Relaxed structures from a DFT study of interstitial B at the coincidence interface of Al-terminated θ-CuAl2(001) with O-terminated α-quartz SiO2(0001)

They can include metastable forms and reference structures, such as a clean host or a free molecule. Learned potentials proposed many of the starting structures, and made any amorphous part.

A periodic cell (Al60BCu30O60Si25), relaxed in r2SCAN with the first 33 atoms held:
176
Lattice="6.0007 6.0007 0 -12.0015 6.0007 0 0.1169 0.6609 22.6178" pbc="T T T"
Al 0.619 3.66 0.053
Al -5.55 5.508 0.087
Al 3.239 3.536 0.199
Al -7.924 4.222 0.271
Cu -5.971 8.107 0.367
Cu 0.267 1.267 0.821
Al 4.254 6.035 0.824
Al -0.19 6.169 0.822
Cu -5.81 2.96 0.87
Al -7.875 6.956 1.012
Cu -3.74 4.125 1.244
Al -4.161 9.247 1.242
Si 0.973 8.276 19.82
Si -8.948 5.575 20.029
Si -3.844 6.82 20.084
Si -0.735 3.488 20.204
Si -7.188 10.127 20.227
O -0.461 8.734 20.315
O -10.153 6.341 20.795
O -2.442 6.659 20.939
O -5.091 6.608 21.023
O 2.003 7.923 21.016
O -8.457 9.69 21.11
O -2.273 10.514 21.092
O 0.512 3.317 21.195
O -2.027 3.926 21.155
Al -1.923 8.589 21.187
O -5.868 10.186 21.176
Cu -9.641 8.009 22.038
Al -5.25 11.638 22.083
Al -3.192 2.905 22.272
Al -2.028 5.475 22.258
Cu 2.129 6.307 22.436
Cu -2.007 7.807 1.086
Cu -9.87 5.681 1.417
Cu -1.148 3.596 1.751
Cu -4.198 6.739 1.765
Cu 1.932 7.027 1.806
Cu -7.157 9.675 1.97
Al -2.236 5.641 2.883
Al 0.848 4.753 2.972
Al -5.186 4.759 3.103
Al -6.128 7.668 3.123
Al -0.214 7.691 3.108
Al -0.272 1.629 3.158
Al -9.252 8.809 3.201
Al -3.192 2.821 3.253
Al 3.818 5.617 3.346
Al -8.084 5.722 3.287
Al -3.012 8.541 3.335
Al -5.041 10.476 3.397
Cu -7.093 3.703 4.211
Cu -10.198 6.677 4.165
Cu -1.12 3.709 4.253
Cu 1.83 6.701 4.265
Cu -4.146 6.664 4.377
Cu -7.139 9.638 4.447
Al -5.036 2.779 5.409
Al -0.167 5.705 5.409
Al -2.093 1.635 5.498
Al 0.895 2.66 5.492
Al -3.155 4.672 5.489
Al -6.151 5.732 5.503
Al -8.147 7.615 5.505
Al -3.187 10.583 5.502
Al 2.781 4.574 5.606
Al -2.088 7.558 5.566
Al -5.12 8.671 5.637
Al -6.218 11.734 5.565
Cu -1.168 3.695 6.643
Cu -1.108 9.661 6.576
Cu -10.147 6.612 6.675
Cu 1.918 6.648 6.715
Cu -4.109 6.653 6.851
Cu -7.2 9.643 6.89
Al -0.158 7.544 7.535
Al 0.919 4.508 7.713
Al -7.928 5.779 7.654
Al -4.99 4.538 7.834
Al -3.09 2.609 7.941
Al -3.187 8.753 7.889
Al -5.17 10.58 7.892
Al -0.099 1.566 7.997
Al 3.835 5.708 8.036
Al -9.214 8.583 8.023
Al -2.125 5.682 8.06
Al -6.08 7.734 8.115
Cu -0.981 9.434 8.892
Cu -1.078 3.633 8.996
Cu -10.017 6.356 9.092
Cu 1.615 6.463 9.246
Cu -4.123 6.752 9.395
Cu -7.202 9.738 9.448
B -0.451 7.159 9.617
Al 1.012 8.737 10.04
Al -8.53 4.692 10.105
Al -7.967 7.267 10.095
Al -5.979 5.363 10.244
Al 0.821 4.175 10.387
Al -2.271 7.964 10.395
Al -5.539 11.139 10.606
Al -2.313 2.588 10.67
Al -1.61 5.361 10.72
Al 3.321 5.561 10.839
Al -5.574 8.197 10.857
Al -10.423 7.84 10.971
O -5.225 4.009 11.429
O -2.447 9.489 11.564
O 4.137 7.151 11.706
O -4.932 9.757 11.717
O -2.647 4.088 11.809
O -0.139 5.041 11.795
O -8.805 7.609 11.779
O -11.409 6.533 11.874
O 2.372 5.43 12.318
O -6.292 7.685 12.407
Si -4.089 4.22 12.595
Si -3.626 9.573 12.697
Si -0.687 0.889 12.834
Si 0.921 5.484 12.964
Si -7.756 7.88 13.005
O -4.313 5.682 13.217
O -3.531 8.188 13.488
O -0.435 2.246 13.629
O 0.42 6.92 13.551
O -8.063 9.357 13.579
O -3.569 10.839 13.664
O -4.188 3.111 13.761
O 5.127 5.655 13.835
O 0.928 4.414 14.179
O -8.026 6.866 14.226
Si -3.868 6.818 14.271
Si 1.067 7.953 14.621
Si -7.401 10.353 14.65
Si 0.028 3.252 14.812
Si -8.802 5.622 14.861
O -2.525 6.286 14.994
O -5.026 7.13 15.339
O -1.295 3.925 15.42
O -6.204 9.539 15.397
O -7.742 4.598 15.482
O 2.15 7.129 15.485
O -0.057 8.597 15.592
O 3.546 4.852 15.745
O 0.865 2.441 15.909
O -9.88 6.12 15.948
Si -2.03 5.194 16.086
Si -5.7 8.265 16.274
Si 2.696 5.993 16.505
Si -0.891 9.668 16.474
O -3.322 4.529 16.78
Si -10.516 7.3 16.866
O -6.896 7.499 17.047
O -1.032 5.988 17.072
O 1.479 5.203 17.233
O -5.888 4.603 17.325
O -4.585 8.821 17.302
O 3.665 6.786 17.517
O -1.954 8.94 17.47
O -11.703 6.667 17.755
O -9.365 7.969 17.794
Si -4.404 4.648 17.962
Si 0.199 5.717 18.096
Si -3.355 9.229 18.231
Si -7.839 7.802 18.335
Si 4.895 6.803 18.557
O -4.052 6.058 18.685
O -3.464 10.756 18.72
O 0.735 7.043 18.803
O -4.255 3.449 19.001
O -7.148 9.114 18.962
O -0.376 4.66 19.154
O -1.133 2.184 19.371
O -7.854 6.631 19.456
O 4.684 5.617 19.608
O -3.407 8.388 19.663

A slab (Al60BCu30O60Si25, net moment 1.7 μB), relaxed in r2SCAN with the first 33 atoms held:
176
Lattice="6.0007 6.0007 0 -12.0015 6.0007 0 0 0 34.44" pbc="T T F"
Si 0.973 8.276 14.96
Si -8.948 5.575 15.169
Si -3.844 6.82 15.224
Si -0.735 3.488 15.343
Si -7.188 10.127 15.366
O -0.461 8.734 15.455
O -10.153 6.341 15.935
O -2.442 6.659 16.078
O 3.544 3.689 16.25
O -8.274 4.513 16.232
O -5.091 6.608 16.162
O 2.003 7.923 16.155
O 0.512 3.317 16.334
O -2.027 3.926 16.295
Al -1.923 8.589 16.326
O -5.868 10.186 16.315
Al -11.251 5.637 17.222
Cu -9.641 8.009 17.177
Al -3.192 2.905 17.411
Al -2.028 5.475 17.397
Cu 2.129 6.307 17.576
Al 0.736 4.32 17.81
Al -5.433 6.169 17.845
Al 3.356 4.197 17.956
Al -7.807 4.883 18.028
Cu -5.854 8.768 18.124
Cu 0.384 1.928 18.578
Cu -5.693 3.621 18.627
Al 4.371 6.695 18.581
Al -0.073 6.829 18.58
Al -7.758 7.617 18.769
Cu -3.624 4.786 19.001
Al -4.044 9.908 18.999
O -8.61 7.803 6.537
O -3.501 9.714 6.499
O -0.252 0.681 6.575
O -3.265 3.975 6.569
O 1.547 5.707 6.674
O -10.897 6.514 7.412
O -6.266 7.832 7.607
O -2.167 4.129 7.744
O 2.671 5.836 7.823
Si -4.074 9.254 7.903
Si -7.908 7.77 7.986
Si -3.747 4.033 8.113
O -5.751 9.104 8.078
Si -0.336 0.579 8.186
Si 1.142 5.425 8.215
O -3.459 7.806 8.33
O -4.452 5.332 8.738
O -4.34 2.75 8.844
O 0.857 3.968 8.79
O -8.238 6.423 8.814
O 5.202 5.307 8.994
O -8.239 9.001 8.993
O -0.684 1.85 9.096
O 0.29 6.518 9.053
O -3.818 10.296 9.144
Si -3.895 6.705 9.4
Si -0.029 3.115 9.835
Si -7.514 10.153 9.839
Si -8.951 5.438 9.857
Si 0.897 7.782 9.875
O -2.596 6.331 10.292
O -1.211 4.04 10.402
O -5.058 7.264 10.376
O -0.262 8.588 10.649
O 3.324 4.897 10.691
O -7.793 4.749 10.75
O -9.932 6.253 10.876
O 1.948 7.184 10.943
O -6.46 9.518 10.898
O 0.881 2.592 11.07
Si -1.937 5.209 11.224
Si -5.687 8.236 11.477
Si -6.907 3.725 11.588
Si 2.693 5.964 11.697
Si -10.465 7.373 11.902
O -3.102 4.442 12.048
O -0.881 5.973 12.18
O -5.736 4.553 12.346
O -6.722 7.331 12.341
O -4.51 8.783 12.452
O 1.608 5.116 12.574
O 3.806 6.693 12.606
O -1.876 9.014 12.703
O -9.251 7.947 12.829
O 0.416 0.74 12.904
Si -4.311 4.619 13.085
Si 0.268 5.689 13.272
Si -3.316 9.238 13.384
Si -7.78 7.762 13.475
Si -1.005 0.797 13.672
O -4.025 6.045 13.836
O -9.486 4.76 13.883
O 0.761 7.034 13.977
O -7.145 9.104 14.12
O -4.252 3.468 14.194
O -0.402 4.703 14.353
O -1.113 2.177 14.514
O -7.861 6.651 14.664
O 4.765 5.63 14.765
O -3.391 8.397 14.839
Cu -1.882 8.473 18.872
Cu -9.75 6.35 19.179
Cu -1.038 4.254 19.508
Cu -4.081 7.399 19.526
Cu 2.038 7.697 19.581
Cu -7.018 10.361 19.679
Al -2.122 6.314 20.625
Al 0.937 5.436 20.764
Al -6.009 8.339 20.835
Al -0.198 2.284 20.914
Al 2.858 3.497 20.892
Al -5.118 5.425 20.868
Al -0.107 8.388 20.88
Al -3.12 3.505 21.043
Al 3.879 6.306 21.059
Al -7.955 6.385 21.077
Al -2.891 9.228 21.116
Al -4.893 11.181 21.133
Cu -10.082 7.385 21.909
Cu -1.031 4.398 21.997
Cu 1.91 7.404 22.046
Cu -6.995 4.371 22.085
Cu -4.046 7.327 22.097
Cu -7.022 10.325 22.081
Al 0.999 3.388 23.22
Al -3.064 5.34 23.248
Al -0.087 6.403 23.227
Al -8.048 8.29 23.227
Al -0.092 0.435 23.255
Al -2.01 2.332 23.281
Al -4.991 3.438 23.305
Al -9.085 5.304 23.329
Al 2.863 5.303 23.303
Al -6.085 6.407 23.328
Al -4.987 9.364 23.3
Al -1.962 8.283 23.39
Cu -1.042 4.374 24.413
Cu -7.052 10.341 24.405
Cu -7.03 4.35 24.519
Cu -4.053 7.348 24.536
Cu -10.06 7.354 24.49
Cu 1.96 7.367 24.476
Al -0.048 2.353 25.616
Al 2.887 3.364 25.641
Al 1.007 5.321 25.596
Al -1.98 6.389 25.637
Al 4.034 6.435 25.605
Al -6.145 8.288 25.644
Al -3.065 3.422 25.66
Al -5.028 5.319 25.734
Al -8.067 6.38 25.671
Al -0.07 8.299 25.678
Al -3.124 9.41 25.665
Al -5.023 11.345 25.65
Cu -7.077 10.365 26.694
Cu -1.025 4.358 26.908
Cu -7.084 4.347 27.003
Cu 2.036 7.338 26.959
Cu -4.127 7.406 27.02
Cu -10.07 7.364 27.073
Al -1.775 2.2 27.821
Al -4.925 3.441 27.911
Al 1.111 3.614 27.851
Al -9.272 5.106 27.87
Al -3.107 5.297 27.904
Al -0.018 6.368 27.941
Al -6.362 6.561 27.859
Al -1.924 8.179 27.872
Al -0.062 0.184 28.2
Al 3.106 5.386 28.175
Al -8.091 8.573 28.217
Al -5.279 9.379 28.199
B -7.092 10.393 28.793

A slab (Al60BCu30O60Si25, net moment 1.7 μB), relaxed in r2SCAN with the first 33 atoms held:
176
Lattice="6.0007 6.0007 0 -12.0015 6.0007 0 0 0 34.44" pbc="T T F"
Si 0.973 8.276 14.96
Si -8.948 5.575 15.169
Si -3.844 6.82 15.224
Si -0.735 3.488 15.343
Si -7.188 10.127 15.366
O -0.461 8.734 15.455
O -10.153 6.341 15.935
O -2.442 6.659 16.078
O 3.544 3.689 16.25
O -8.274 4.513 16.232
O -5.091 6.608 16.162
O 2.003 7.923 16.155
O 0.512 3.317 16.334
O -2.027 3.926 16.295
Al -1.923 8.589 16.326
O -5.868 10.186 16.315
Al -11.251 5.637 17.222
Cu -9.641 8.009 17.177
Al -3.192 2.905 17.411
Al -2.028 5.475 17.397
Cu 2.129 6.307 17.576
Al 0.736 4.32 17.81
Al -5.433 6.169 17.845
Al 3.356 4.197 17.956
Al -7.807 4.883 18.028
Cu -5.854 8.768 18.124
Cu 0.384 1.928 18.578
Cu -5.693 3.621 18.627
Al 4.371 6.695 18.581
Al -0.073 6.829 18.58
Al -7.758 7.617 18.769
Cu -3.624 4.786 19.001
Al -4.044 9.908 18.999
O -8.608 7.801 6.536
O -3.498 9.713 6.498
O -0.249 0.676 6.574
O -3.267 3.975 6.568
O 1.554 5.708 6.675
O -10.895 6.511 7.411
O -6.265 7.834 7.606
O -2.166 4.13 7.739
O 2.675 5.837 7.826
Si -4.072 9.255 7.903
Si -7.906 7.771 7.985
Si -3.745 4.033 8.113
O -5.75 9.106 8.076
Si -0.334 0.578 8.185
Si 1.145 5.427 8.215
O -3.458 7.806 8.33
O -4.45 5.332 8.738
O -4.334 2.75 8.848
O 0.858 3.97 8.79
O -8.235 6.424 8.814
O 5.204 5.308 8.996
O -8.239 9.003 8.991
O -0.681 1.851 9.092
O 0.292 6.521 9.05
O -3.816 10.296 9.143
Si -3.895 6.705 9.4
Si -0.028 3.116 9.833
Si -7.514 10.154 9.839
Si -8.95 5.44 9.856
Si 0.898 7.783 9.876
O -2.595 6.332 10.293
O -1.213 4.04 10.399
O -5.058 7.264 10.375
O -0.262 8.59 10.647
O 3.323 4.897 10.691
O -7.793 4.752 10.752
O -9.933 6.255 10.873
O 1.945 7.182 10.946
O -6.46 9.517 10.898
O 0.881 2.594 11.07
Si -1.936 5.209 11.223
Si -5.686 8.236 11.476
Si -6.906 3.726 11.587
Si 2.694 5.964 11.698
Si -10.465 7.375 11.901
O -3.1 4.442 12.049
O -0.878 5.971 12.178
O -5.735 4.554 12.345
O -6.72 7.331 12.342
O -4.508 8.784 12.45
O 1.611 5.114 12.578
O 3.808 6.693 12.604
O -1.875 9.015 12.703
O -9.25 7.948 12.826
O 0.417 0.742 12.904
Si -4.31 4.619 13.085
Si 0.27 5.689 13.272
Si -3.316 9.238 13.383
Si -7.779 7.762 13.474
Si -1.004 0.797 13.672
O -4.025 6.044 13.836
O -9.486 4.76 13.882
O 0.761 7.035 13.976
O -7.144 9.104 14.12
O -4.251 3.468 14.194
O -0.402 4.703 14.354
O -1.112 2.177 14.514
O -7.862 6.651 14.663
O 4.767 5.63 14.764
O -3.392 8.396 14.838
Cu -1.887 8.471 18.872
Cu -9.753 6.344 19.188
Cu -1.042 4.295 19.508
Cu -4.104 7.407 19.551
Cu 2.039 7.701 19.586
Cu -7.013 10.366 19.696
Al -2.124 6.333 20.633
Al 0.953 5.448 20.752
Al -0.181 2.317 20.891
Al 2.876 3.514 20.924
Al -5.115 5.415 20.875
Al -6.037 8.341 20.872
Al -0.11 8.402 20.888
Al -3.115 3.515 21.04
Al 3.915 6.319 21.082
Al -7.96 6.363 21.064
Al -2.881 9.236 21.114
Al -4.896 11.162 21.15
Cu -10.081 7.382 21.882
Cu -1.026 4.407 21.996
Cu 1.926 7.405 22.045
Cu -6.993 4.376 22.115
Cu -4.048 7.336 22.108
Cu -7.018 10.339 22.127
Al 1.014 3.402 23.169
Al -3.063 5.342 23.243
Al -0.066 6.418 23.209
Al -8.019 8.32 23.224
Al -0.082 0.43 23.265
Al -1.993 2.343 23.268
Al -4.988 3.425 23.307
Al -9.078 5.296 23.315
Al 2.875 5.284 23.319
Al -6.087 6.418 23.317
Al -5.005 9.379 23.339
Al -1.962 8.288 23.389
Cu -1.016 4.399 24.399
Cu -10.027 7.364 24.395
Cu -7.03 4.362 24.543
Cu -4.054 7.354 24.523
Cu 1.973 7.364 24.479
Cu -7.046 10.358 24.529
Al 4.044 6.448 25.546
Al 0.004 2.404 25.571
Al -3.075 3.42 25.612
Al 2.878 3.376 25.633
Al 0.996 5.294 25.613
Al -7.993 6.442 25.635
Al -1.969 6.415 25.627
Al -4.999 11.326 25.64
Al -4.972 5.298 25.7
Al -0.026 8.295 25.706
Al -6.114 8.367 25.733
Al -3.106 9.434 25.7
Cu -1.057 4.333 26.849
Cu -10.072 7.34 26.872
Cu -6.993 4.335 26.989
Cu 2.045 7.245 27.034
Cu -4.074 7.402 26.977
Cu -7.152 10.459 27.055
B 3.928 6.343 27.722
Al -4.84 3.431 27.898
Al -9.047 5.335 27.928
Al -3.062 5.342 27.909
Al -0.154 6.389 27.892
Al -6.163 6.467 27.893
Al -8.027 8.26 27.907
Al -1.954 8.257 27.899
Al -4.959 9.548 27.916
Al 0.022 0.445 28.003
Al -1.985 2.444 28
Al 2.468 4.889 27.984
Al 0.686 3.1 28.208

A slab (Al60BCu30O60Si25, net moment 1.7 μB), relaxed in r2SCAN with the first 33 atoms held:
176
Lattice="6.0007 6.0007 0 -12.0015 6.0007 0 0 0 34.44" pbc="T T F"
Si 0.973 8.276 14.96
Si -8.948 5.575 15.169
Si -3.844 6.82 15.224
Si -0.735 3.488 15.343
Si -7.188 10.127 15.366
O -0.461 8.734 15.455
O -10.153 6.341 15.935
O -2.442 6.659 16.078
O 3.544 3.689 16.25
O -8.274 4.513 16.232
O -5.091 6.608 16.162
O 2.003 7.923 16.155
O 0.512 3.317 16.334
O -2.027 3.926 16.295
Al -1.923 8.589 16.326
O -5.868 10.186 16.315
Al -11.251 5.637 17.222
Cu -9.641 8.009 17.177
Al -3.192 2.905 17.411
Al -2.028 5.475 17.397
Cu 2.129 6.307 17.576
Al 0.736 4.32 17.81
Al -5.433 6.169 17.845
Al 3.356 4.197 17.956
Al -7.807 4.883 18.028
Cu -5.854 8.768 18.124
Cu 0.384 1.928 18.578
Cu -5.693 3.621 18.627
Al 4.371 6.695 18.581
Al -0.073 6.829 18.58
Al -7.758 7.617 18.769
Cu -3.624 4.786 19.001
Al -4.044 9.908 18.999
O -8.611 7.803 6.536
O -3.506 9.718 6.498
O -0.248 0.695 6.578
O -3.259 3.977 6.57
O 1.532 5.706 6.674
O -10.896 6.523 7.418
O -6.269 7.829 7.606
O -2.167 4.123 7.751
O 2.662 5.834 7.817
Si -4.078 9.255 7.902
Si -7.91 7.769 7.986
Si -3.75 4.033 8.111
O -5.755 9.102 8.076
Si -0.337 0.583 8.188
Si 1.135 5.423 8.216
O -3.462 7.807 8.327
O -4.454 5.333 8.735
O -4.352 2.75 8.836
O 0.852 3.965 8.791
O -8.238 6.421 8.814
O 5.197 5.305 8.985
O -8.242 9.001 8.992
O -0.688 1.847 9.107
O 0.286 6.515 9.059
O -3.824 10.297 9.144
Si -3.896 6.706 9.398
Si -0.031 3.114 9.84
Si -7.515 10.153 9.836
Si -8.954 5.438 9.856
Si 0.895 7.782 9.874
O -2.595 6.331 10.287
O -1.212 4.04 10.408
O -5.056 7.265 10.377
O -7.797 4.746 10.749
O 3.327 4.899 10.691
O -0.26 8.587 10.655
O -9.932 6.254 10.875
O 1.955 7.189 10.935
O -6.459 9.52 10.894
O 0.882 2.594 11.073
Si -1.941 5.211 11.224
Si -5.688 8.238 11.475
Si -6.91 3.724 11.589
Si 2.693 5.968 11.694
Si -10.466 7.373 11.904
O -3.111 4.446 12.043
O -0.889 5.975 12.184
O -6.726 7.333 12.337
O -5.743 4.555 12.35
O -4.514 8.784 12.454
O 1.602 5.121 12.565
O 3.803 6.694 12.608
O -1.88 9.012 12.703
O -9.254 7.947 12.832
O 0.413 0.739 12.903
Si -4.315 4.62 13.086
Si 0.265 5.691 13.27
Si -3.319 9.238 13.384
Si -7.78 7.762 13.475
Si -1.006 0.797 13.672
O -4.026 6.045 13.836
O -9.487 4.76 13.883
O 0.76 7.034 13.977
O -7.145 9.104 14.12
O -4.252 3.468 14.193
O -0.4 4.701 14.352
O -1.113 2.177 14.514
O -7.861 6.65 14.662
O 4.765 5.63 14.765
O -3.393 8.397 14.839
Cu -1.887 8.473 18.876
Cu -9.755 6.351 19.192
Cu -1.041 4.271 19.505
Cu -4.094 7.397 19.554
Cu 2.037 7.703 19.579
Cu -7.014 10.354 19.691
Al -2.118 6.321 20.637
Al 0.955 5.425 20.747
Al -0.193 2.29 20.891
Al 2.874 3.494 20.904
Al -5.123 5.419 20.882
Al -6.024 8.329 20.868
Al -0.112 8.412 20.88
Al -3.115 3.512 21.03
Al 3.905 6.309 21.069
Al -7.959 6.356 21.064
Al -2.883 9.224 21.124
Al -4.896 11.163 21.143
Cu -10.081 7.374 21.888
Cu -1.024 4.403 21.991
Cu 1.908 7.4 22.025
Cu -6.999 4.374 22.133
Cu -4.048 7.326 22.124
Cu -7.016 10.324 22.115
Al -1.996 2.32 23.23
Al 1.015 3.385 23.162
Al -3.047 5.343 23.248
Al -0.095 6.416 23.207
Al -8.039 8.303 23.215
Al -0.089 0.414 23.255
Al -4.993 3.428 23.297
Al -9.07 5.297 23.33
Al 2.877 5.273 23.296
Al -6.089 6.421 23.334
Al -4.984 9.366 23.336
Al -1.982 8.308 23.427
Cu -0.993 4.361 24.4
Cu 1.961 7.333 24.426
Cu -10.053 7.352 24.415
Cu -7.041 10.337 24.487
Cu -7.026 4.382 24.581
Cu -4.056 7.35 24.564
Al -0.1 2.301 25.58
Al -3.014 3.353 25.551
Al 2.914 3.368 25.618
Al -4.945 5.276 25.634
Al 1.023 5.299 25.595
Al -1.965 6.409 25.634
Al 4.011 6.422 25.62
Al -8.017 6.453 25.687
Al -6.118 8.334 25.724
Al -0.081 8.304 25.66
Al -3.083 9.4 25.743
Al -4.997 11.313 25.659
Cu -1.016 4.341 26.858
Cu 1.982 7.34 26.883
Cu -10.098 7.362 26.891
Cu -7.057 10.407 26.917
Cu -6.935 4.438 27.11
Cu -4.111 7.279 27.104
B -5.019 5.365 27.838
Al -0.173 0.484 27.87
Al -4.869 3.266 27.94
Al 1.012 3.432 27.855
Al -2.913 5.236 27.943
Al -9.154 5.301 27.916
Al 2.866 5.29 27.863
Al -0.065 6.381 27.896
Al -1.913 8.245 27.91
Al -4.975 9.49 27.934
Al -2.017 2.348 27.958
Al -6.478 6.814 28.077
Al -8.299 8.59 28.072

A slab (Al60BCu30O60Si25, net moment 1.7 μB), relaxed in r2SCAN with the first 33 atoms held:
176
Lattice="6.0007 6.0007 0 -12.0015 6.0007 0 0 0 34.44" pbc="T T F"
Si 0.973 8.276 14.96
Si -8.948 5.575 15.169
Si -3.844 6.82 15.224
Si -0.735 3.488 15.343
Si -7.188 10.127 15.366
O -0.461 8.734 15.455
O -10.153 6.341 15.935
O -2.442 6.659 16.078
O 3.544 3.689 16.25
O -8.274 4.513 16.232
O -5.091 6.608 16.162
O 2.003 7.923 16.155
O 0.512 3.317 16.334
O -2.027 3.926 16.295
Al -1.923 8.589 16.326
O -5.868 10.186 16.315
Al -11.251 5.637 17.222
Cu -9.641 8.009 17.177
Al -3.192 2.905 17.411
Al -2.028 5.475 17.397
Cu 2.129 6.307 17.576
Al 0.736 4.32 17.81
Al -5.433 6.169 17.845
Al 3.356 4.197 17.956
Al -7.807 4.883 18.028
Cu -5.854 8.768 18.124
Cu 0.384 1.928 18.578
Cu -5.693 3.621 18.627
Al 4.371 6.695 18.581
Al -0.073 6.829 18.58
Al -7.758 7.617 18.769
Cu -3.624 4.786 19.001
Al -4.044 9.908 18.999
O -8.611 7.803 6.536
O -3.504 9.714 6.499
O -0.253 0.68 6.574
O -3.265 3.972 6.569
O 1.545 5.705 6.673
O -10.899 6.513 7.411
O -6.268 7.832 7.605
O -2.166 4.128 7.743
O 2.67 5.834 7.821
Si -4.075 9.254 7.904
Si -7.909 7.769 7.985
Si -3.747 4.032 8.113
O -5.753 9.102 8.079
Si -0.338 0.578 8.184
Si 1.141 5.425 8.214
O -3.46 7.805 8.329
O -4.452 5.331 8.737
O -4.337 2.749 8.847
O 0.855 3.968 8.79
O -8.239 6.421 8.811
O 5.198 5.306 8.991
O -8.241 9 8.993
O -0.684 1.848 9.095
O 0.29 6.519 9.052
O -3.82 10.295 9.144
Si -3.896 6.704 9.399
Si -0.029 3.114 9.834
Si -7.515 10.152 9.838
Si -8.952 5.438 9.856
Si 0.897 7.781 9.876
O -2.595 6.33 10.291
O -1.213 4.038 10.402
O -5.057 7.263 10.376
O -0.261 8.587 10.65
O -7.792 4.749 10.748
O 3.325 4.895 10.693
O -9.931 6.252 10.875
O 1.947 7.181 10.944
O -6.459 9.518 10.896
O 0.881 2.592 11.069
Si -1.937 5.208 11.223
Si -5.687 8.236 11.476
Si -6.907 3.725 11.587
Si 2.693 5.963 11.698
Si -10.466 7.373 11.902
O -3.103 4.442 12.048
O -0.881 5.971 12.179
O -5.737 4.553 12.346
O -6.723 7.332 12.34
O -4.511 8.784 12.452
O 1.608 5.114 12.576
O 3.806 6.692 12.606
O -1.877 9.015 12.702
O -9.252 7.948 12.829
O 0.415 0.74 12.904
Si -4.311 4.619 13.086
Si 0.268 5.689 13.272
Si -3.317 9.238 13.383
Si -7.78 7.762 13.474
Si -1.005 0.797 13.673
O -4.026 6.044 13.836
O -9.486 4.76 13.882
O 0.761 7.034 13.976
O -7.145 9.105 14.12
O -4.252 3.468 14.194
O -0.402 4.703 14.354
O -1.113 2.177 14.514
O -7.862 6.651 14.663
O 4.766 5.631 14.766
O -3.392 8.396 14.838
Cu -1.886 8.474 18.866
Cu -9.749 6.342 19.178
Cu -1.032 4.272 19.518
Cu -4.089 7.398 19.544
Cu 2.045 7.71 19.571
Cu -7.005 10.363 19.677
Al -2.109 6.319 20.641
Al 0.95 5.429 20.759
Al -0.182 2.292 20.914
Al 2.876 3.5 20.899
Al -5.12 5.408 20.87
Al -6.027 8.329 20.853
Al -0.112 8.41 20.866
Al -3.098 3.516 21.039
Al 3.904 6.309 21.055
Al -7.964 6.36 21.064
Al -2.878 9.223 21.11
Al -4.882 11.179 21.149
Cu -10.074 7.387 21.913
Cu -1.013 4.39 22.027
Cu 1.914 7.41 22.012
Cu -7.001 4.371 22.106
Cu -4.045 7.32 22.096
Cu -7.009 10.329 22.097
Al 1.016 3.389 23.207
Al -0.088 6.403 23.185
Al -8.032 8.292 23.199
Al -0.094 0.426 23.259
Al -1.993 2.321 23.253
Al -4.992 3.446 23.275
Al -9.083 5.313 23.324
Al -3.044 5.327 23.253
Al 2.875 5.29 23.256
Al -6.083 6.401 23.312
Al -4.974 9.36 23.311
Al -1.975 8.277 23.388
Cu 1.954 7.375 24.411
Cu -1.033 4.331 24.474
Cu -7.054 4.356 24.536
Cu -10.077 7.342 24.48
Cu -4.046 7.315 24.515
Cu -7.023 10.324 24.465
Al 0.943 5.332 25.534
Al 2.938 3.294 25.57
Al -3.067 3.365 25.626
Al 4.073 6.465 25.585
Al -0.091 8.256 25.627
Al -0.039 2.346 25.748
Al -4.99 5.246 25.689
Al -8.033 6.39 25.709
Al -2 6.358 25.691
Al -6.137 8.274 25.653
Al -3.142 9.393 25.695
Al -5.033 11.316 25.653
B 2.728 5.109 26.753
Cu 2.029 7.194 26.897
Cu -7.189 10.412 26.923
Cu -7.058 4.321 26.986
Cu -0.957 4.346 27.008
Cu -4.067 7.316 26.971
Cu -10.05 7.416 27.044
Al -0.077 0.396 27.92
Al -2.01 2.333 27.916
Al -4.978 3.252 27.907
Al 1.372 3.763 27.874
Al -3.171 5.135 27.873
Al -9.245 5.193 27.889
Al -6.131 6.41 27.907
Al -0.125 6.462 27.924
Al -1.987 8.259 27.904
Al -5.126 9.378 27.928
Al -7.938 8.261 27.954
Al 3.335 5.714 28.707
